Relaxed point defects in MgWN2 (P63/mmc)

Each is one defect in a periodic cell, named by the atoms that it adds and removes. Nearby atoms may have rearranged, and its site needn't be the most stable one. Unless it was free, the lattice is the bulk crystal's, which may come from another functional.

Mg in place of one N atom (Mg25N47W24, charge -1), loosely relaxed in r2SCAN+rVV10:
96
Lattice="8.7117 5.0297 0 0 10.0595 0 0 0 10.5439" pbc="T T T"
Mg 0 4.994 0.042
Mg 5.839 5.048 0.041
Mg 2.959 5.086 0.028
Mg 1.473 7.47 0.028
Mg 4.279 7.566 0.028
Mg 2.871 10.079 0.043
Mg 5.752 10.115 0.029
Mg 7.239 12.498 0.028
Mg 4.432 12.595 0.027
Mg 0.004 1.677 0.775
N 1.495 4.243 1.327
N 4.366 4.197 1.343
N 0.001 6.695 1.343
N 2.904 6.707 1.349
N 5.739 6.718 1.329
N 1.475 9.158 1.329
N 4.348 9.226 1.346
N 7.216 9.275 1.33
N 2.971 11.749 1.329
N 5.808 11.736 1.349
N 7.236 14.187 1.327
W 7.219 5.847 2.625
W 8.71 8.429 2.627
W 1.492 10.875 2.625
W 2.917 3.361 2.654
W 1.462 5.867 2.657
W 4.35 5.875 2.657
W 0.001 8.369 2.654
W 2.901 8.375 2.659
W 5.8 8.388 2.658
W 4.362 10.905 2.659
W 7.251 10.9 2.658
W 5.814 13.406 2.657
N 0.001 1.676 3.912
N 2.937 1.707 3.961
N 1.494 4.201 3.962
N 4.368 4.197 3.958
N 0.001 6.694 3.958
N 2.905 6.705 3.962
N 5.776 6.735 3.966
N 1.442 9.178 3.962
N 4.347 9.226 3.959
N 7.219 9.235 3.966
N 5.81 11.737 3.962
N 7.273 14.21 3.963
Mg 0 0.006 5.235
Mg 1.448 2.512 5.234
Mg 0 5.008 5.241
Mg 5.827 5.041 5.241
Mg 7.264 7.543 5.236
Mg 2.885 10.071 5.24
Mg 4.36 2.524 5.265
Mg 2.914 5.028 5.264
Mg 1.446 7.536 5.265
Mg 4.353 7.553 5.266
Mg 5.799 10.058 5.266
Mg 7.267 12.567 5.265
N 1.443 0.844 6.626
N 2.908 3.357 6.611
N 5.82 3.359 6.607
N 1.453 5.855 6.607
N 4.365 5.876 6.607
N 7.266 5.873 6.625
N -0.001 8.377 6.611
N 2.891 8.389 6.607
N 5.801 8.387 6.611
N 8.71 8.374 6.626
N 4.344 10.906 6.607
N 7.258 10.886 6.607
W 0.001 1.676 7.934
W 2.906 1.684 7.912
W 1.459 4.189 7.912
W 4.379 4.205 7.896
W 0.001 6.678 7.897
W 2.904 6.707 7.905
W 5.805 6.713 7.911
W 1.447 9.217 7.912
W 4.333 9.235 7.897
W 7.254 9.22 7.912
W 5.807 11.736 7.905
W 7.267 14.247 7.912
N 2.986 3.401 9.175
N 1.457 5.853 9.207
N 4.365 5.88 9.206
N 0 8.289 9.175
N 2.888 8.386 9.206
N 5.726 8.431 9.176
N 4.345 10.91 9.206
N 7.254 10.884 9.207
N 5.823 13.416 9.206
N 1.416 0.859 9.271
N 7.292 5.889 9.268
N 8.71 8.344 9.269
Mg 1.797 2.716 10.512
Mg 6.914 7.743 10.515
Mg 8.709 14.691 10.513

Mg in place of one N atom (Mg25N47W24, charge -3), loosely relaxed in r2SCAN+rVV10:
96
Lattice="8.7117 5.0297 0 0 10.0595 0 0 0 10.5439" pbc="T T T"
Mg 2.945 5.067 0.01
Mg 5.85 5.056 0.032
Mg 1.464 7.495 0.011
Mg 4.307 7.564 0.013
Mg 8.71 10.01 0.031
Mg 2.861 10.087 0.033
Mg 5.767 10.092 0.014
Mg 7.247 12.52 0.011
Mg 4.405 12.589 0.01
Mg 0.026 1.656 1.013
N 1.481 4.224 1.324
N 4.363 4.194 1.328
N 0.001 6.699 1.33
N 2.904 6.706 1.324
N 5.764 6.714 1.327
N 1.461 9.186 1.331
N 4.351 9.224 1.334
N 7.231 9.256 1.328
N 2.938 11.746 1.33
N 5.808 11.736 1.324
N 7.247 14.21 1.324
W 2.913 3.356 2.646
W 1.463 5.87 2.641
W 4.346 5.875 2.643
W 0.002 8.374 2.647
W 2.9 8.369 2.646
W 4.364 10.908 2.646
W 7.249 10.903 2.644
W 5.811 13.402 2.641
W 7.202 5.838 2.687
W 5.806 8.384 2.65
W 8.708 8.446 2.683
W 1.51 10.863 2.703
N 4.367 4.197 3.944
N 0.001 6.694 3.945
N 4.346 9.227 3.947
N 2.961 1.718 3.972
N 1.511 4.216 3.97
N 2.902 6.703 3.951
N 5.753 6.745 3.974
N 8.71 6.707 3.97
N 1.445 9.15 3.973
N 7.199 9.249 3.974
N 5.809 11.739 3.95
N 7.268 14.186 3.971
Mg 1.452 2.515 5.237
Mg -0.001 5.013 5.228
Mg 5.822 5.038 5.228
Mg 7.258 7.545 5.236
Mg 0.001 10.058 5.237
Mg 2.889 10.068 5.232
Mg 4.364 2.526 5.262
Mg 2.917 5.03 5.258
Mg 1.446 7.531 5.262
Mg 4.346 7.557 5.259
Mg 5.792 10.061 5.259
Mg 7.266 12.562 5.259
N 2.912 3.357 6.587
N 1.454 5.862 6.588
N 4.359 5.872 6.587
N 7.252 5.865 6.573
N 0 8.373 6.586
N 2.896 8.382 6.587
N 5.797 8.388 6.586
N 8.71 8.39 6.574
N 1.454 10.896 6.572
N 4.352 10.905 6.588
N 7.257 10.891 6.587
N 5.812 13.414 6.588
W 1.449 4.186 7.878
W 4.377 4.203 7.883
W 7.263 4.197 7.878
W 0 6.681 7.884
W 2.908 6.707 7.897
W 5.812 6.707 7.883
W 8.706 6.708 7.886
W 1.457 9.234 7.885
W 4.339 9.23 7.889
W 7.26 9.217 7.883
W 2.894 11.725 7.886
W 5.812 11.733 7.897
N 1.413 0.86 9.246
N 2.973 3.391 9.168
N 5.821 3.363 9.196
N 1.451 5.851 9.197
N 4.371 5.875 9.202
N 7.275 5.878 9.208
N 0.002 8.302 9.169
N 2.89 8.39 9.21
N 5.746 8.418 9.174
N 8.71 8.366 9.207
N 4.343 10.906 9.21
N 7.261 10.879 9.203
Mg 1.697 2.671 10.437
Mg 8.701 14.795 10.435
Mg 7.019 7.687 10.455

Mg in place of one N atom (Mg25N47W24, charge -2, atomic moments summing to 0.7 μB), loosely relaxed in r2SCAN+rVV10:
96
Lattice="8.7117 5.0297 0 0 10.0595 0 0 0 10.5439" pbc="T T T"
Mg 2.945 5.071 0.015
Mg 5.841 5.051 0.032
Mg 1.466 7.491 0.016
Mg 4.304 7.562 0.016
Mg 8.71 10.02 0.032
Mg 2.866 10.081 0.033
Mg 5.766 10.096 0.017
Mg 7.245 12.518 0.015
Mg 4.408 12.589 0.015
Mg 0.017 1.663 0.991
N 1.482 4.225 1.321
N 4.364 4.195 1.33
N 0.001 6.698 1.331
N 2.904 6.707 1.327
N 5.762 6.715 1.324
N 1.463 9.182 1.325
N 4.349 9.225 1.334
N 7.229 9.257 1.325
N 2.943 11.746 1.324
N 5.807 11.736 1.327
N 7.246 14.208 1.321
W 2.914 3.358 2.644
W 1.465 5.87 2.643
W 4.346 5.876 2.643
W 0.002 8.372 2.645
W 2.9 8.37 2.646
W 5.803 8.386 2.649
W 4.365 10.908 2.645
W 7.247 10.902 2.644
W 5.812 13.401 2.642
W 7.204 5.838 2.674
W 8.709 8.444 2.672
W 1.511 10.863 2.684
N 4.368 4.198 3.944
N 0 6.693 3.944
N 4.347 9.226 3.946
N 5.809 11.737 3.95
N 0.001 1.676 3.959
N 2.956 1.716 3.968
N 1.508 4.212 3.965
N 2.904 6.705 3.95
N 5.759 6.743 3.97
N 1.444 9.156 3.969
N 7.204 9.245 3.97
N 7.27 14.191 3.967
Mg 1.452 2.515 5.236
Mg -0.001 5.012 5.229
Mg 5.823 5.039 5.23
Mg 7.259 7.545 5.235
Mg 0 10.058 5.236
Mg 2.889 10.068 5.232
Mg 4.364 2.527 5.257
Mg 2.917 5.03 5.255
Mg 1.445 7.531 5.257
Mg 4.348 7.556 5.257
Mg 5.793 10.06 5.256
Mg 7.265 12.562 5.255
N -0.001 3.356 6.591
N 2.912 3.359 6.594
N 5.812 3.355 6.591
N 1.452 5.862 6.591
N 4.359 5.873 6.592
N 7.256 5.866 6.591
N 2.896 8.384 6.593
N 5.797 8.389 6.595
N 1.454 10.896 6.595
N 4.35 10.903 6.593
N 7.256 10.892 6.591
N 8.71 13.401 6.593
W 2.909 1.679 7.889
W 1.456 4.193 7.885
W 4.377 4.203 7.886
W -0.001 6.682 7.886
W 2.905 6.705 7.896
W 5.805 6.708 7.887
W 8.711 6.707 7.896
W 1.452 9.216 7.888
W 4.337 9.232 7.889
W 7.257 9.223 7.887
W 5.809 11.735 7.896
W 7.26 14.246 7.885
N 1.429 0.851 9.225
N -0.001 3.336 9.212
N 2.974 3.394 9.166
N 1.453 5.855 9.197
N 4.367 5.877 9.198
N 7.274 5.876 9.213
N 0 8.3 9.166
N 2.89 8.387 9.201
N 5.741 8.421 9.169
N 4.345 10.907 9.201
N 7.257 10.883 9.198
N 5.82 13.418 9.197
Mg 1.712 2.677 10.443
Mg 8.703 14.78 10.441
Mg 7.001 7.696 10.456

W in place of one N atom (Mg24N47W25, charge +1), loosely relaxed in r2SCAN+rVV10:
96
Lattice="8.7117 5.0297 0 0 10.0595 0 0 0 10.5439" pbc="T T T"
Mg 5.776 5.049 0.019
Mg 3.009 5.219 0.016
Mg 1.464 7.516 -0.001
Mg 4.336 7.59 0.003
Mg 7.086 7.646 0.037
Mg 5.76 10.056 0.003
Mg 8.68 10.079 0.019
Mg 7.149 12.391 0.016
Mg 4.387 12.579 0
W 0.549 1.366 0.54
N 2.764 1.72 1.304
N 4.325 4.205 1.335
N 5.752 6.718 1.327
N 2.887 6.766 1.346
N 4.321 9.242 1.329
N 1.343 9.324 1.303
N 7.223 9.265 1.328
N 5.75 11.722 1.346
N 8.686 11.758 1.335
N 1.471 4.34 1.371
N 7.141 14.161 1.371
W 0.001 3.361 2.578
W 4.341 5.891 2.644
W 7.254 5.863 2.578
W 2.883 8.417 2.642
W 5.789 8.396 2.628
W 4.318 10.9 2.642
W 7.233 10.901 2.644
W 5.758 3.344 2.658
W 2.875 3.395 2.655
W 1.436 5.917 2.659
W 8.661 13.419 2.655
W 1.438 0.847 2.753
N 1.444 4.215 3.94
N 4.343 4.215 3.946
N 7.236 4.188 3.94
N 2.899 6.736 3.942
N 5.802 6.73 3.919
N 8.683 6.724 3.934
N 4.337 9.233 3.937
N 7.238 9.217 3.919
N 5.78 11.727 3.943
N 8.686 11.737 3.945
N 2.918 1.722 3.972
N 1.421 9.188 3.973
Mg 5.821 5.047 5.245
Mg 7.264 7.543 5.246
Mg 8.704 10.042 5.246
Mg 1.45 2.528 5.264
Mg 4.36 2.52 5.266
Mg 2.913 5.039 5.258
Mg 8.7 5.026 5.264
Mg 1.45 7.54 5.265
Mg 4.363 7.551 5.26
Mg 2.899 10.063 5.272
Mg 5.806 10.052 5.26
Mg 7.257 12.564 5.258
N 0.016 3.335 6.623
N 2.934 3.358 6.584
N 1.473 5.849 6.586
N 4.392 5.882 6.595
N 7.285 5.865 6.623
N 0.011 8.356 6.585
N 2.921 8.378 6.6
N 5.826 8.373 6.61
N 1.463 10.892 6.608
N 4.368 10.887 6.6
N 7.266 10.861 6.595
N 5.835 13.405 6.586
W 0.034 1.659 7.914
W 1.494 4.182 7.882
W 4.412 4.204 7.87
W 0.019 6.653 7.87
W 2.926 6.702 7.891
W 5.838 6.708 7.915
W 1.466 9.194 7.887
W 4.365 9.217 7.9
W 7.274 9.195 7.915
W 2.934 11.738 7.887
W 5.823 11.721 7.892
W 7.289 14.221 7.882
N 3.046 3.411 9.127
N 0.021 8.232 9.126
N 1.478 5.841 9.195
N 4.392 5.884 9.191
N 2.904 8.376 9.2
N 5.793 8.392 9.203
N 1.463 10.891 9.19
N 4.363 10.903 9.2
N 7.265 10.86 9.191
N 5.844 13.405 9.196
N 0.059 3.297 9.278
N 7.339 5.846 9.278
Mg 1.795 3.127 10.471
Mg 2.911 10.057 10.521
Mg 8.354 14.487 10.47

W in place of one N atom (Mg24N47W25, charge +3), loosely relaxed in r2SCAN+rVV10:
96
Lattice="8.7117 5.0297 0 0 10.0595 0 0 0 10.5439" pbc="T T T"
Mg 5.825 5.045 0.006
Mg 8.707 10.038 0.006
Mg 2.882 10.073 0.011
W 0.079 1.64 1.119
N 2.9 1.703 1.349
N 1.479 4.197 1.342
N 4.365 4.199 1.349
N 2.9 6.71 1.344
N 4.335 9.233 1.349
N 5.803 11.738 1.344
N 8.709 11.724 1.349
N 7.27 14.223 1.342
N 5.78 6.737 1.351
N 1.426 9.21 1.351
N 7.219 9.229 1.352
W 2.931 3.376 2.648
W 1.462 5.868 2.642
W 4.349 5.881 2.643
W 2.893 8.371 2.645
W 5.769 8.404 2.649
W 4.361 10.913 2.645
W 7.244 10.898 2.644
W 5.814 13.405 2.642
W 8.705 13.377 2.649
W 7.22 5.854 2.696
W 8.702 8.428 2.701
W 1.516 10.858 2.761
N 1.487 4.194 3.946
N 4.375 4.202 3.928
N -0.001 6.685 3.929
N 2.901 6.701 3.931
N 5.784 6.736 3.948
N 4.338 9.231 3.933
N 7.22 9.228 3.95
N 5.809 11.742 3.931
N 7.275 14.22 3.946
N 2.939 1.716 3.963
N 8.708 6.708 4.025
N 1.436 9.17 3.964
Mg 1.455 2.521 5.319
Mg 4.37 2.528 5.285
Mg 2.919 5.033 5.281
Mg 5.815 5.036 5.284
Mg 1.448 7.525 5.286
Mg 7.253 7.548 5.313
Mg 4.345 7.555 5.283
Mg 2.905 10.059 5.3
Mg 5.793 10.064 5.284
Mg 8.709 10.051 5.286
Mg 7.264 12.56 5.282
Mg 8.708 15.083 5.319
N 1.45 0.84 6.634
N 0 3.35 6.634
N 2.92 3.362 6.601
N 1.459 5.854 6.596
N 4.367 5.883 6.599
N 7.263 5.87 6.634
N 0.001 8.365 6.602
N 2.892 8.385 6.603
N 5.794 8.391 6.606
N 4.349 10.907 6.602
N 7.253 10.881 6.6
N 5.824 13.414 6.596
W 0 1.677 7.931
W 2.917 1.685 7.903
W 1.468 4.198 7.898
W 4.39 4.212 7.883
W 0 6.667 7.884
W 2.906 6.707 7.9
W 5.801 6.716 7.905
W 1.451 9.208 7.904
W 4.33 9.237 7.893
W 7.249 9.223 7.905
W 5.808 11.734 7.9
W 7.263 14.235 7.899
N 3.018 3.42 9.149
N 1.459 5.849 9.198
N 4.37 5.885 9.199
N 0 8.253 9.151
N 2.883 8.386 9.205
N 5.715 8.437 9.166
N 4.343 10.914 9.205
N 7.252 10.878 9.2
N 5.828 13.417 9.198
N 1.428 0.854 9.262
N 0.002 3.333 9.255
N 7.278 5.878 9.254
Mg 1.76 2.719 10.341
Mg 8.687 14.724 10.347
Mg 6.969 7.711 10.397
Mg 2.958 5.088 10.534
Mg 1.468 7.476 10.537
Mg 4.289 7.569 10.537
Mg 5.754 10.105 10.538
Mg 7.237 12.498 10.535
Mg 4.426 12.595 10.536

W in place of one N atom (Mg24N47W25, charge -1), relaxed in r2SCAN+rVV10:
96
Lattice="8.7117 5.0297 0 0 10.0595 0 0 0 10.5439" pbc="T T T"
Mg 5.831 5.042 0.018
Mg 1.444 7.509 0.022
Mg 4.335 7.552 0.021
Mg 7.149 7.559 0.014
Mg 8.692 10.019 0.044
Mg 2.862 10.059 0.042
Mg 5.773 10.072 0.022
Mg 7.259 12.555 0.02
Mg 8.676 14.998 0.014
N 2.893 1.726 1.27
W 0.63 2.063 1.33
N 1.491 4.162 1.276
N 4.365 4.198 1.325
N 2.896 6.682 1.33
N 5.772 6.706 1.339
N 4.322 9.213 1.348
N 5.781 11.744 1.329
N 8.686 11.712 1.346
N 7.243 14.222 1.337
N 1.471 9.106 1.386
N 7.165 9.3 1.39
W 2.912 3.358 2.61
W 5.792 3.353 2.64
W 1.435 5.845 2.646
W 4.345 5.858 2.641
W 7.278 5.88 2.608
W 4.33 10.898 2.645
W 2.898 8.315 2.669
W 5.758 8.397 2.668
W 7.195 10.932 2.668
W 8.699 13.367 2.665
W 8.555 8.538 2.807
W 1.514 10.697 2.796
N 4.35 4.189 3.927
N 5.782 6.705 3.945
N 7.247 14.23 3.943
N 2.923 1.699 3.955
N 1.479 4.195 3.958
N 2.901 6.666 3.958
N 8.662 6.677 4.037
N 4.316 9.213 3.964
N 8.687 11.708 3.964
N 5.77 11.757 3.957
N 1.421 9.053 4.052
N 7.096 9.29 4.06
Mg 1.433 2.504 5.241
Mg 4.352 2.526 5.25
Mg 5.821 5.037 5.228
Mg 2.91 5.023 5.251
Mg 1.44 7.487 5.298
Mg 4.35 7.542 5.265
Mg 7.227 7.535 5.275
Mg 2.884 10.031 5.273
Mg 5.749 10.08 5.3
Mg 8.678 10.059 5.277
Mg 7.255 12.571 5.264
Mg 8.688 15.067 5.272
N 2.922 3.365 6.561
N 1.45 5.874 6.598
N 4.367 5.885 6.587
N 7.25 5.862 6.606
N 2.908 8.377 6.617
N 5.796 8.388 6.621
N 8.704 8.391 6.593
N 1.456 10.887 6.587
N 4.361 10.892 6.596
N 7.257 10.903 6.62
N 5.829 13.413 6.586
N 8.709 13.399 6.619
W 2.936 11.732 7.847
W 1.467 4.216 7.852
W 4.404 4.217 7.856
W 0.001 6.701 7.917
W 2.91 6.709 7.905
W 5.812 6.711 7.903
W 8.707 6.7 7.879
W 1.458 9.212 7.902
W 4.355 9.221 7.916
W 7.258 9.225 7.906
W 5.815 11.736 7.906
W 7.268 14.249 7.902
N 3.048 3.435 9.101
N 5.822 3.364 9.194
N 1.458 5.855 9.2
N 4.372 5.873 9.194
N 7.26 5.867 9.184
N 0.006 8.37 9.213
N 2.898 8.382 9.216
N 5.798 8.393 9.214
N 8.708 8.392 9.172
N 1.466 10.877 9.161
N 4.347 10.908 9.199
N 7.258 10.892 9.218
Mg 1.684 2.625 10.009
Mg 2.937 5.064 10.542
Mg 4.405 12.588 10.541

W in place of one N atom (Mg24N47W25, charge -3), loosely relaxed in r2SCAN+rVV10:
96
Lattice="8.7117 5.0297 0 0 10.0595 0 0 0 10.5439" pbc="T T T"
Mg 1.462 2.513 0.026
Mg 4.355 2.52 0.026
Mg 2.938 5.042 0.022
Mg 1.447 7.543 0.026
Mg 4.334 7.563 0.003
Mg 0.004 10.052 0.031
Mg 2.868 10.079 0.024
Mg 5.78 10.07 0.003
Mg 7.267 12.538 0.022
Mg 0.012 4.983 0.053
Mg 5.853 5.041 0.05
N 2.913 1.684 1.333
N 4.386 4.18 1.333
N 0.025 6.686 1.334
N 2.932 6.729 1.32
N 5.804 6.76 1.26
N 1.45 9.211 1.334
N 4.33 9.236 1.31
N 7.208 9.2 1.258
N 5.802 11.701 1.32
N 1.556 4.286 1.376
N 7.229 14.114 1.374
W 8.054 7.09 1.517
W 1.416 0.861 2.632
W 4.384 5.879 2.638
W 2.912 8.398 2.638
W 5.782 8.398 2.6
W 4.347 10.883 2.638
W 7.264 10.869 2.639
W 2.955 3.374 2.666
W 1.529 5.913 2.667
W 0.008 8.329 2.667
W 5.807 13.324 2.667
W 0.186 3.599 2.829
W 7.141 5.585 2.826
N 4.347 9.226 3.945
N 0.044 1.652 4.049
N 4.399 4.182 3.966
N 0.031 6.676 3.967
N 2.948 6.737 3.954
N 5.772 6.705 3.973
N 1.46 9.201 3.952
N 7.243 9.254 3.974
N 2.927 11.74 3.952
N 5.803 11.683 3.954
N 1.664 4.272 4.08
N 7.295 14.03 4.08
Mg 7.277 7.535 5.202
Mg 4.366 7.558 5.242
Mg 5.802 10.044 5.242
Mg 2.892 10.067 5.227
Mg 1.482 2.512 5.258
Mg 0.045 5.034 5.27
Mg 5.828 4.99 5.269
Mg 2.985 5.059 5.3
Mg 1.461 7.544 5.255
Mg 0.018 10.036 5.258
Mg 7.275 12.49 5.299
Mg 4.361 12.567 5.255
N 0.013 3.367 6.566
N 2.923 3.354 6.614
N 1.464 5.884 6.611
N 4.355 5.863 6.596
N 7.255 5.85 6.567
N 0.009 8.366 6.615
N 2.89 8.382 6.588
N 5.797 8.389 6.56
N 1.469 10.888 6.595
N 4.35 10.91 6.588
N 7.264 10.901 6.595
N 5.8 13.395 6.61
W 5.793 6.695 7.844
W 7.262 9.24 7.844
W 0.009 1.671 7.854
W 2.903 1.677 7.9
W 1.462 4.2 7.886
W 4.361 4.188 7.914
W 0.006 6.704 7.915
W 2.907 6.711 7.906
W 1.451 9.223 7.901
W 4.328 9.237 7.866
W 5.806 11.732 7.906
W 7.258 14.238 7.886
N 0.023 3.39 9.122
N 7.24 5.829 9.123
N 5.715 8.437 9.121
N 1.445 0.842 9.177
N 2.901 3.358 9.213
N 1.458 5.866 9.215
N 4.37 5.874 9.197
N 2.897 8.396 9.201
N 4.342 10.897 9.2
N 7.261 10.882 9.196
N 5.812 13.408 9.214
N 8.706 13.413 9.213
Mg 7.138 7.615 10.048

W in place of one N atom (Mg24N47W25, charge +2, atomic moments summing to 1 μB), loosely relaxed in r2SCAN+rVV10:
96
Lattice="8.7117 5.0297 0 0 10.0595 0 0 0 10.5439" pbc="T T T"
Mg 5.783 5.05 0.018
Mg 2.984 5.159 0.012
Mg 1.46 7.502 0.004
Mg 4.324 7.58 0.007
Mg 5.762 10.069 0.008
Mg 8.682 10.071 0.019
Mg 7.188 12.441 0.011
Mg 4.397 12.589 0.004
W 0.491 1.394 0.857
N 2.781 1.715 1.345
N 4.346 4.201 1.344
N 1.479 4.257 1.344
N 2.891 6.743 1.349
N 5.77 6.724 1.341
N 4.323 9.241 1.349
N 7.226 9.245 1.341
N 1.357 9.309 1.345
N 5.77 11.728 1.349
N 8.698 11.741 1.344
N 7.218 14.195 1.345
W 5.791 3.349 2.648
W 1.447 5.885 2.649
W 4.351 5.888 2.645
W 7.268 5.874 2.625
W 5.789 8.394 2.639
W 8.71 8.374 2.625
W 7.24 10.893 2.645
W 2.9 3.392 2.66
W 2.891 8.394 2.655
W 4.339 10.904 2.655
W 8.676 13.397 2.66
W 1.515 10.861 2.877
N 1.464 4.204 3.941
N 4.363 4.213 3.937
N 2.903 6.716 3.94
N 5.801 6.728 3.93
N 4.342 9.229 3.947
N 7.238 9.217 3.93
N 5.799 11.734 3.94
N 8.697 11.72 3.937
N 7.255 14.235 3.942
N 2.953 1.734 4.005
N 8.704 6.711 4.002
N 1.428 9.15 4.005
Mg 1.454 2.535 5.31
Mg 4.375 2.529 5.286
Mg 2.918 5.037 5.268
Mg 5.821 5.047 5.256
Mg 1.45 7.521 5.286
Mg 7.258 7.546 5.276
Mg 4.356 7.552 5.274
Mg 8.704 10.04 5.255
Mg 2.91 10.056 5.321
Mg 5.801 10.056 5.274
Mg 7.261 12.559 5.268
Mg 8.695 15.078 5.31
N 1.45 0.84 6.649
N 0.002 3.346 6.627
N 2.927 3.36 6.6
N 1.465 5.854 6.591
N 4.375 5.887 6.599
N 7.267 5.87 6.627
N 0.006 8.36 6.6
N 2.902 8.387 6.621
N 5.804 8.385 6.614
N 4.351 10.898 6.621
N 7.253 10.872 6.599
N 5.826 13.409 6.591
W 0.003 1.675 7.933
W 2.917 1.686 7.918
W 1.477 4.198 7.884
W 4.402 4.214 7.875
W 0.004 6.655 7.874
W 2.911 6.708 7.903
W 5.814 6.716 7.913
W 1.451 9.206 7.918
W 4.346 9.227 7.914
W 7.255 9.211 7.913
W 5.81 11.73 7.903
W 7.267 14.226 7.884
N 3.045 3.432 9.136
N 0.003 8.221 9.135
N 0.009 3.343 9.247
N 1.463 5.847 9.198
N 4.376 5.888 9.196
N 7.274 5.865 9.248
N 2.889 8.381 9.217
N 5.77 8.405 9.201
N 4.351 10.912 9.218
N 7.253 10.871 9.196
N 5.832 13.414 9.198
N 1.4 0.869 9.293
Mg 1.733 2.992 10.352
Mg 8.44 14.607 10.352
Mg 7.071 7.654 10.529
Mg 2.897 10.064 10.54

W in place of one N atom (Mg24N47W25, charge -2, atomic moments summing to 0.8 μB), relaxed in r2SCAN+rVV10:
96
Lattice="8.7117 5.0297 0 0 10.0595 0 0 0 10.5439" pbc="T T T"
Mg 5.834 5.045 0.021
Mg 2.93 5.051 0.004
Mg 1.446 7.509 0.022
Mg 4.347 7.551 0.024
Mg 7.201 7.551 0.019
Mg 8.693 10.019 0.046
Mg 2.861 10.062 0.047
Mg 5.774 10.072 0.022
Mg 4.386 12.588 0.004
Mg 7.261 12.564 0.023
Mg 8.688 15.036 0.018
N 2.898 1.717 1.276
N 1.483 4.164 1.279
N 4.372 4.203 1.317
N 2.904 6.678 1.323
N 5.787 6.709 1.336
N 4.328 9.213 1.345
N 8.689 11.716 1.341
N 5.781 11.752 1.322
N 7.251 14.23 1.334
W 0.642 2.05 1.422
N 1.481 9.093 1.38
N 7.163 9.313 1.38
W 2.918 3.361 2.611
W 5.792 3.357 2.639
W 1.445 5.846 2.646
W 4.351 5.855 2.639
W 7.294 5.887 2.612
W 4.336 10.904 2.647
W 2.904 8.302 2.67
W 5.761 8.4 2.668
W 7.188 10.941 2.668
W 8.704 13.363 2.665
W 8.544 8.595 2.81
W 1.553 10.651 2.808
N 4.356 4.193 3.936
N 5.787 6.706 3.946
N 7.251 14.232 3.944
N 1.475 4.211 3.968
N 2.909 6.662 3.963
N 8.671 6.68 4.042
N 4.319 9.208 3.967
N 2.934 11.746 3.967
N 8.685 11.71 3.965
N 5.772 11.765 3.963
N 1.422 9.027 4.064
N 7.078 9.297 4.069
Mg 1.434 2.505 5.22
Mg 4.35 2.527 5.248
Mg 2.91 5.019 5.248
Mg 5.822 5.038 5.224
Mg 1.439 7.475 5.299
Mg 4.353 7.539 5.261
Mg 7.232 7.538 5.262
Mg 2.886 10.026 5.271
Mg 5.741 10.084 5.299
Mg 8.673 10.062 5.272
Mg 7.254 12.575 5.26
Mg 8.691 15.069 5.261
N 2.917 3.362 6.563
N 1.448 5.874 6.597
N 4.364 5.88 6.589
N 7.244 5.859 6.6
N 2.909 8.371 6.615
N 5.791 8.385 6.617
N 8.701 8.395 6.578
N 1.457 10.883 6.577
N 4.358 10.893 6.597
N 7.252 10.91 6.615
N 5.821 13.414 6.589
N 8.704 13.398 6.616
W 1.458 4.215 7.847
W 2.928 11.728 7.846
W 4.392 4.212 7.864
W 2.909 6.706 7.906
W 5.81 6.708 7.901
W 8.705 6.701 7.865
W 1.457 9.209 7.893
W 4.354 9.219 7.916
W 7.253 9.229 7.893
W 5.812 11.738 7.906
W 8.709 11.733 7.916
W 7.264 14.25 7.901
N 3.017 3.419 9.113
N 8.692 8.413 9.14
N 1.469 10.864 9.139
N 5.815 3.364 9.197
N 1.453 5.854 9.199
N 4.369 5.87 9.197
N 7.26 5.868 9.178
N 0.004 8.376 9.213
N 2.898 8.38 9.215
N 5.805 8.39 9.213
N 4.344 10.906 9.198
N 7.255 10.894 9.215
Mg 1.615 2.604 10.02
